Relaxed structures from a DFT study of interstitial La at the 30° Shockley partial in Si (Fd-3m)

They can include metastable forms and reference structures, such as a clean host or a free molecule. Learned potentials proposed many of the starting structures, and made any amorphous part.

The defect in the dipole's cell (LaSi576, net moment 0.5 μB), relaxed in r2SCAN:
577
Lattice="20.5541 -18.8822 0.9265 19.5229 18.8822 -0.7957 0 0 15.3992" pbc="T T T"
Si 11.99 9.028 -0.316
Si 27.568 9.817 -0.272
Si 16.497 5.889 -0.153
Si 25.381 6.665 -0.187
Si 25.363 9.014 -0.192
Si 14.228 9.813 -0.204
Si 14.254 12.183 -0.184
Si 16.548 3.533 -0.085
Si 23.222 3.529 -0.078
Si 23.169 5.881 -0.132
Si 18.722 6.668 -0.127
Si 18.704 9.024 -0.142
Si 20.928 9.806 -0.139
Si 20.938 12.162 -0.109
Si 23.158 12.946 -0.135
Si 16.498 12.953 -0.117
Si 23.194 15.303 -0.067
Si 21.014 2.739 -0.049
Si 16.557 15.312 -0.044
Si 18.8 16.108 -0.017
Si 12.38 -0.413 0.145
Si 18.91 -0.398 0.085
Si 14.55 0.389 0.073
Si 21.114 0.386 0.064
Si 19.049 -2.75 0.186
Si 12.424 -2.78 0.27
Si 25.745 -2.763 0.264
Si 28.079 -6.673 0.41
Si 10.29 -6.038 0.435
Si 10.286 -3.729 0.437
Si 30.316 -5.851 0.509
Si 30.308 -3.456 0.451
Si 8.05 -6.732 0.552
Si 5.878 -2.776 0.67
Si 32.59 -2.738 0.828
Si 5.955 -0.395 0.85
Si 3.792 0.408 0.94
Si 39.548 -0.406 1.068
Si 37.357 0.408 1.124
Si 4.069 2.762 1.165
Si 6.337 3.527 1.247
Si 6.381 5.891 1.324
Si 32.94 -0.426 1.427
Si 33.145 3.62 1.434
Si 33.15 5.959 1.481
Si 8.63 6.644 1.523
Si 28.699 6.705 1.6
Si 28.693 9.048 1.622
Si 10.875 9.836 1.584
Si 9.188 -0.627 1.718
Si 10.951 2.692 1.683
Si 30.942 2.888 1.674
Si 13.135 5.878 1.682
Si 26.504 5.881 1.72
Si 15.354 9.032 1.733
Si 24.252 9.795 1.742
Si 24.344 2.739 1.844
Si 13.174 3.516 1.764
Si 26.553 3.524 1.767
Si 19.838 5.881 1.806
Si 15.365 6.67 1.757
Si 22.056 6.664 1.793
Si 22.035 9.016 1.781
Si 17.587 9.809 1.78
Si 24.254 12.145 1.771
Si 17.606 12.169 1.81
Si 19.836 12.952 1.826
Si 28.852 -0.411 1.942
Si 17.675 2.744 1.863
Si 19.892 3.527 1.865
Si 19.888 15.309 1.899
Si 22.114 16.105 1.882
Si 15.594 -0.4 2.046
Si 22.231 -0.407 1.998
Si 11.247 0.366 2.041
Si 17.798 0.392 2.007
Si 24.421 0.388 1.975
Si 17.973 -16.105 2.095
Si 20.2 -15.315 2.08
Si 20.174 -3.538 2.121
Si 15.726 -2.753 2.134
Si 22.389 -2.757 2.129
Si 20.248 -12.958 2.153
Si 22.477 -12.178 2.172
Si 15.837 -12.146 2.204
Si 15.829 -9.8 2.232
Si 22.491 -9.819 2.203
Si 18.045 -9.022 2.196
Si 18.017 -6.671 2.186
Si 24.709 -6.683 2.231
Si 13.572 -5.905 2.245
Si 20.233 -5.891 2.178
Si 13.528 -3.553 2.196
Si 26.892 -3.538 2.229
Si 11.391 -9.066 2.346
Si 24.723 -9.044 2.252
Si 26.94 -5.899 2.31
Si 9.171 -2.887 2.329
Si 29.124 -2.731 2.321
Si 29.201 -9.856 2.408
Si 11.377 -6.727 2.371
Si 31.446 -6.663 2.469
Si 6.942 -5.96 2.495
Si 6.962 -3.621 2.545
Si 30.933 0.593 2.454
Si 33.696 -5.909 2.662
Si 33.745 -3.543 2.748
Si 7.259 0.362 2.699
Si 36.016 -2.775 2.819
Si 2.723 -0.408 2.857
Si 0.534 0.401 2.909
Si 36.324 -0.425 3.058
Si 34.181 0.408 3.237
Si 7.482 2.703 3.155
Si 34.215 2.788 3.324
Si 32.036 6.718 3.422
Si 9.752 3.431 3.54
Si 29.781 3.707 3.549
Si 9.755 5.822 3.481
Si 29.797 6.02 3.53
Si 11.991 9.027 3.536
Si 11.989 6.647 3.581
Si 14.229 9.812 3.649
Si 27.581 9.807 3.573
Si 14.316 2.736 3.731
Si 27.643 2.763 3.703
Si 16.491 5.886 3.698
Si 23.176 5.882 3.715
Si 18.717 6.667 3.723
Si 25.39 6.666 3.656
Si 18.703 9.024 3.707
Si 25.368 9.017 3.653
Si 20.928 9.807 3.71
Si 14.253 12.181 3.675
Si 20.944 12.164 3.739
Si 23.167 12.948 3.712
Si 16.496 12.952 3.739
Si 27.701 0.403 3.829
Si 21.02 2.742 3.797
Si 16.54 3.528 3.767
Si 23.229 3.53 3.767
Si 16.552 15.31 3.819
Si 23.216 15.306 3.778
Si 18.793 16.105 3.839
Si 18.936 -0.396 3.93
Si 25.523 -0.408 3.909
Si 21.132 0.389 3.912
Si 21.284 -16.114 3.997
Si 16.902 -15.302 4.047
Si 23.526 -15.322 4.024
Si 19.053 -2.749 4.035
Si 14.437 0.386 3.953
Si 23.582 -12.963 4.1
Si 16.928 -12.947 4.113
Si 19.148 -12.167 4.088
Si 19.151 -9.811 4.118
Si 21.375 -9.032 4.124
Si 21.352 -6.676 4.111
Si 16.904 -5.891 4.111
Si 23.578 -5.9 4.14
Si 16.847 -3.539 4.059
Si 23.521 -3.544 4.074
Si 12.416 -2.775 4.127
Si 25.742 -2.753 4.116
Si 12.226 -0.43 4.051
Si 25.824 -12.191 4.167
Si 12.513 -9.832 4.243
Si 25.847 -9.824 4.19
Si 14.718 -9.026 4.166
Si 14.694 -6.678 4.159
Si 28.086 -9.045 4.307
Si 28.09 -6.667 4.261
Si 10.245 -5.916 4.292
Si 10.226 -3.555 4.301
Si 30.342 -3.467 4.304
Si 8.046 -6.728 4.401
Si 30.329 -5.853 4.361
Si 5.919 -2.795 4.512
Si 6.136 -0.433 4.638
Si 32.624 -2.738 4.667
Si 3.929 0.389 4.745
Si 30.93 0.615 4.858
Si 39.519 -0.41 4.96
Si 37.336 0.399 5.032
Si 4.09 2.753 5.005
Si 32.993 -0.414 5.081
Si 6.352 3.516 5.08
Si 6.39 5.885 5.165
Si 33.144 3.628 5.265
Si 33.149 5.964 5.327
Si 30.941 2.893 5.384
Si 8.635 6.643 5.369
Si 10.876 9.836 5.436
Si 10.924 2.678 5.549
Si 13.126 5.868 5.536
Si 28.692 6.726 5.487
Si 28.688 9.061 5.492
Si 13.159 3.501 5.62
Si 26.53 3.547 5.628
Si 26.497 5.899 5.58
Si 15.359 6.662 5.609
Si 22.057 6.665 5.639
Si 15.353 9.025 5.585
Si 22.035 9.016 5.63
Si 17.587 9.805 5.631
Si 24.252 9.793 5.59
Si 24.25 12.142 5.624
Si 28.948 -0.377 5.706
Si 17.68 2.747 5.708
Si 24.335 2.743 5.7
Si 19.896 3.53 5.711
Si 19.84 5.883 5.653
Si 17.61 12.164 5.66
Si 19.84 12.95 5.674
Si 19.896 15.307 5.744
Si 22.125 16.105 5.724
Si 17.813 0.394 5.832
Si 24.439 0.391 5.827
Si 20.196 -15.314 5.937
Si 15.622 -0.401 5.854
Si 22.241 -0.404 5.853
Si 17.97 -16.112 5.957
Si 20.245 -12.957 6.006
Si 22.474 -12.173 6.025
Si 18.045 -9.021 6.048
Si 18.017 -6.67 6.039
Si 20.234 -5.89 6.029
Si 13.534 -3.555 6.045
Si 20.173 -3.536 5.972
Si 15.73 -2.754 5.976
Si 22.389 -2.755 5.979
Si 11.091 0.347 5.992
Si 15.836 -12.146 6.051
Si 15.829 -9.799 6.082
Si 22.492 -9.814 6.053
Si 24.725 -9.037 6.103
Si 24.715 -6.674 6.08
Si 13.577 -5.907 6.088
Si 26.91 -3.52 6.073
Si 29.146 -2.703 6.148
Si 11.389 -9.067 6.17
Si 11.38 -6.73 6.171
Si 26.949 -5.886 6.157
Si 29.203 -9.857 6.257
Si 31.445 -6.666 6.325
Si 6.936 -5.963 6.35
Si 9.144 -2.875 6.307
Si 6.944 -3.625 6.424
Si 33.691 -5.905 6.52
Si 33.736 -3.539 6.603
Si 35.998 -2.768 6.677
Si 2.789 -0.409 6.66
Si 0.6 0.398 6.727
Si 7.093 0.391 6.654
Si 36.188 -0.406 6.932
Si 9.143 -0.623 6.965
Si 7.452 2.72 7.026
Si 33.995 0.423 7.051
Si 34.178 2.787 7.167
Si 9.748 5.827 7.335
Si 32.032 6.727 7.269
Si 9.736 3.44 7.397
Si 29.829 3.583 7.351
Si 29.825 5.934 7.371
Si 11.985 6.647 7.433
Si 11.991 9.026 7.387
Si 27.566 9.824 7.425
Si 27.651 2.768 7.542
Si 16.497 5.89 7.548
Si 25.379 6.672 7.511
Si 25.361 9.02 7.506
Si 14.23 9.81 7.499
Si 14.255 12.178 7.522
Si 27.806 0.42 7.624
Si 14.33 2.736 7.577
Si 21.012 2.741 7.649
Si 16.549 3.534 7.616
Si 23.22 3.532 7.619
Si 23.168 5.883 7.566
Si 18.723 6.668 7.574
Si 18.705 9.024 7.559
Si 20.929 9.806 7.561
Si 20.939 12.162 7.593
Si 23.159 12.945 7.565
Si 16.498 12.953 7.585
Si 23.195 15.301 7.634
Si 25.603 -0.4 7.734
Si 16.559 15.313 7.662
Si 18.802 16.107 7.683
Si 21.3 -16.115 7.841
Si 12.378 -0.412 7.846
Si 18.908 -0.397 7.781
Si 14.548 0.389 7.775
Si 21.111 0.387 7.757
Si 16.877 -15.31 7.898
Si 23.539 -15.324 7.864
Si 23.589 -12.965 7.943
Si 19.142 -12.169 7.939
Si 16.841 -3.536 7.91
Si 23.527 -3.538 7.92
Si 19.048 -2.75 7.885
Si 16.92 -12.953 7.963
Si 25.83 -12.196 8.011
Si 19.151 -9.813 7.968
Si 25.849 -9.827 8.037
Si 14.712 -9.028 8.016
Si 21.375 -9.032 7.974
Si 14.685 -6.679 8.011
Si 21.356 -6.675 7.959
Si 16.896 -5.889 7.962
Si 23.583 -5.896 7.989
Si 12.423 -2.779 7.97
Si 25.751 -2.748 7.959
Si 12.497 -9.811 8.093
Si 28.087 -6.665 8.111
Si 10.289 -6.036 8.134
Si 10.285 -3.728 8.137
Si 28.086 -9.044 8.155
Si 30.323 -5.843 8.21
Si 30.327 -3.452 8.15
Si 8.049 -6.727 8.251
Si 5.879 -2.778 8.371
Si 32.599 -2.725 8.52
Si 5.956 -0.397 8.552
Si 3.793 0.407 8.645
Si 39.563 -0.409 8.77
Si 37.376 0.4 8.823
Si 4.07 2.761 8.866
Si 6.338 3.527 8.947
Si 32.866 -0.386 8.956
Si 6.381 5.891 9.024
Si 33.126 3.619 9.126
Si 33.144 5.957 9.171
Si 8.629 6.645 9.223
Si 30.908 2.904 9.29
Si 28.694 6.731 9.296
Si 28.688 9.065 9.325
Si 10.874 9.839 9.285
Si 9.187 -0.627 9.421
Si 10.951 2.692 9.383
Si 13.135 5.878 9.383
Si 26.5 5.902 9.425
Si 15.355 9.031 9.436
Si 24.253 9.796 9.444
Si 24.339 2.745 9.544
Si 13.174 3.515 9.465
Si 26.536 3.55 9.469
Si 19.84 5.881 9.507
Si 15.365 6.669 9.458
Si 22.058 6.664 9.494
Si 22.036 9.016 9.482
Si 17.588 9.808 9.481
Si 24.254 12.145 9.472
Si 17.606 12.167 9.51
Si 19.836 12.952 9.527
Si 28.827 -0.397 9.595
Si 24.446 0.392 9.636
Si 17.678 2.745 9.563
Si 19.895 3.527 9.566
Si 19.887 15.309 9.6
Si 22.114 16.104 9.583
Si 15.597 -0.399 9.746
Si 22.25 -0.403 9.676
Si 11.246 0.366 9.743
Si 17.802 0.393 9.707
Si 17.979 -16.112 9.792
Si 20.202 -15.317 9.778
Si 20.177 -3.536 9.818
Si 15.727 -2.752 9.833
Si 22.393 -2.754 9.824
Si 30.894 0.625 9.776
Si 20.249 -12.96 9.852
Si 22.478 -12.178 9.871
Si 15.832 -12.149 9.901
Si 15.828 -9.802 9.929
Si 22.491 -9.819 9.901
Si 18.044 -9.022 9.895
Si 18.018 -6.67 9.884
Si 24.709 -6.682 9.929
Si 13.573 -5.903 9.945
Si 20.235 -5.89 9.876
Si 13.529 -3.551 9.896
Si 26.893 -3.533 9.924
Si 11.39 -9.061 10.046
Si 24.723 -9.043 9.95
Si 26.939 -5.894 10.009
Si 9.171 -2.887 10.03
Si 29.117 -2.718 10.002
Si 29.2 -9.855 10.108
Si 11.378 -6.724 10.071
Si 31.444 -6.661 10.17
Si 6.943 -5.961 10.197
Si 6.963 -3.622 10.246
Si 33.692 -5.903 10.364
Si 33.738 -3.536 10.438
Si 7.259 0.362 10.401
Si 36.006 -2.77 10.519
Si 2.721 -0.41 10.562
Si 0.532 0.399 10.615
Si 36.287 -0.415 10.734
Si 34.131 0.414 10.821
Si 7.481 2.703 10.855
Si 34.216 2.786 11.005
Si 32.04 6.719 11.117
Si 9.751 3.431 11.24
Si 29.767 3.726 11.166
Si 9.754 5.822 11.181
Si 29.795 6.033 11.223
Si 11.99 9.028 11.236
Si 11.988 6.648 11.281
Si 14.227 9.816 11.35
Si 27.581 9.808 11.281
Si 14.317 2.735 11.43
Si 27.642 2.768 11.388
Si 16.492 5.885 11.399
Si 23.179 5.882 11.417
Si 18.719 6.666 11.424
Si 25.391 6.671 11.363
Si 18.704 9.023 11.408
Si 25.368 9.021 11.359
Si 20.929 9.807 11.411
Si 14.249 12.186 11.374
Si 20.944 12.164 11.44
Si 23.167 12.948 11.413
Si 16.493 12.952 11.437
Si 27.659 0.404 11.465
Si 21.024 2.742 11.5
Si 16.542 3.527 11.467
Si 23.232 3.53 11.471
Si 16.548 15.31 11.512
Si 23.216 15.306 11.479
Si 18.787 16.107 11.539
Si 18.95 -0.395 11.625
Si 25.498 -0.407 11.597
Si 21.152 0.39 11.603
Si 21.282 -16.116 11.698
Si 16.9 -15.299 11.736
Si 23.524 -15.324 11.724
Si 19.058 -2.748 11.734
Si 14.44 0.386 11.653
Si 23.58 -12.965 11.799
Si 16.932 -12.944 11.807
Si 19.149 -12.165 11.785
Si 19.153 -9.809 11.816
Si 21.375 -9.032 11.823
Si 21.352 -6.676 11.809
Si 16.907 -5.889 11.81
Si 23.577 -5.902 11.839
Si 16.85 -3.538 11.758
Si 23.522 -3.545 11.771
Si 12.417 -2.775 11.827
Si 25.741 -2.751 11.812
Si 12.228 -0.43 11.751
Si 25.822 -12.193 11.866
Si 12.515 -9.831 11.941
Si 25.843 -9.827 11.889
Si 14.72 -9.023 11.864
Si 14.696 -6.675 11.857
Si 28.082 -9.045 12.005
Si 28.081 -6.668 11.962
Si 10.246 -5.916 11.993
Si 10.227 -3.555 12.002
Si 30.317 -3.46 11.994
Si 8.047 -6.728 12.106
Si 30.316 -5.846 12.056
Si 30.96 0.683 12.133
Si 5.919 -2.796 12.214
Si 6.134 -0.434 12.339
Si 32.602 -2.724 12.351
Si 3.927 0.389 12.448
Si 32.991 -0.389 12.692
Si 39.491 -0.407 12.658
Si 37.298 0.405 12.714
Si 4.088 2.753 12.705
Si 6.351 3.516 12.781
Si 6.388 5.884 12.865
Si 30.993 2.953 12.959
Si 33.189 3.656 12.952
Si 33.172 5.984 13.02
Si 8.633 6.643 13.067
Si 10.872 9.839 13.133
Si 10.924 2.678 13.248
Si 13.126 5.868 13.235
Si 28.697 6.711 13.186
Si 28.693 9.052 13.199
Si 28.756 -0.464 13.349
Si 13.159 3.501 13.319
Si 26.544 3.536 13.324
Si 26.5 5.89 13.284
Si 15.359 6.662 13.308
Si 22.058 6.663 13.34
Si 15.352 9.026 13.283
Si 22.035 9.015 13.331
Si 17.587 9.805 13.329
Si 24.251 9.794 13.294
Si 24.25 12.142 13.326
Si 17.682 2.745 13.409
Si 24.341 2.743 13.406
Si 19.897 3.528 13.413
Si 19.842 5.882 13.354
Si 17.609 12.165 13.357
Si 19.839 12.952 13.373
Si 19.894 15.309 13.442
Si 22.123 16.105 13.423
Si 17.823 0.393 13.529
Si 24.439 0.392 13.53
Si 20.187 -15.318 13.636
Si 15.629 -0.401 13.551
Si 22.244 -0.403 13.557
Si 17.958 -16.109 13.651
Si 20.24 -12.961 13.705
Si 22.468 -12.18 13.723
Si 15.854 -12.127 13.746
Si 18.052 -9.012 13.747
Si 18.021 -6.663 13.738
Si 20.237 -5.886 13.729
Si 13.535 -3.556 13.744
Si 20.177 -3.533 13.672
Si 15.732 -2.755 13.675
Si 22.393 -2.755 13.679
Si 11.092 0.347 13.691
Si 15.838 -9.786 13.779
Si 22.484 -9.823 13.752
Si 24.715 -9.05 13.802
Si 24.699 -6.693 13.781
Si 13.578 -5.909 13.787
Si 26.886 -3.552 13.769
Si 29.104 -2.736 13.842
Si 11.393 -9.07 13.87
Si 11.382 -6.733 13.872
Si 26.926 -5.912 13.86
Si 29.2 -9.857 13.955
Si 31.438 -6.661 14.018
Si 9.145 -2.876 14.007
Si 6.936 -5.963 14.053
Si 6.945 -3.625 14.125
Si 33.681 -5.894 14.217
Si 33.724 -3.521 14.288
Si 35.988 -2.776 14.369
Si 2.778 -0.407 14.358
Si 0.584 0.399 14.423
Si 7.095 0.391 14.353
Si 36.169 -0.417 14.628
Si 9.145 -0.623 14.663
Si 7.452 2.721 14.725
Si 33.985 0.446 14.766
La 30.907 0.585 14.909
Si 34.191 2.806 14.871
Si 29.855 3.557 15.048
Si 9.747 5.828 15.034
Si 32.051 6.719 14.967
Si 9.736 3.44 15.096
Si 29.846 5.92 15.07
Si 11.985 6.649 15.131
Si 27.663 2.719 15.234
Si 27.722 0.349 15.32
Si 14.33 2.735 15.276
Si 21.294 -16.115 15.54
Si 25.535 -0.417 15.476
Si 16.887 -15.287 15.597
Si 23.534 -15.325 15.564
Si 23.585 -12.967 15.642
Si 19.148 -12.161 15.638
Si 16.841 -3.536 15.61
Si 23.522 -3.545 15.624
Si 16.929 -12.935 15.662
Si 25.828 -12.198 15.711
Si 19.155 -9.807 15.668
Si 25.845 -9.83 15.736
Si 14.715 -9.029 15.715
Si 21.377 -9.03 15.675
Si 14.686 -6.68 15.711
Si 21.355 -6.675 15.661
Si 16.897 -5.889 15.662
Si 23.579 -5.901 15.69
Si 12.5 -9.816 15.793
Si 28.084 -9.049 15.854
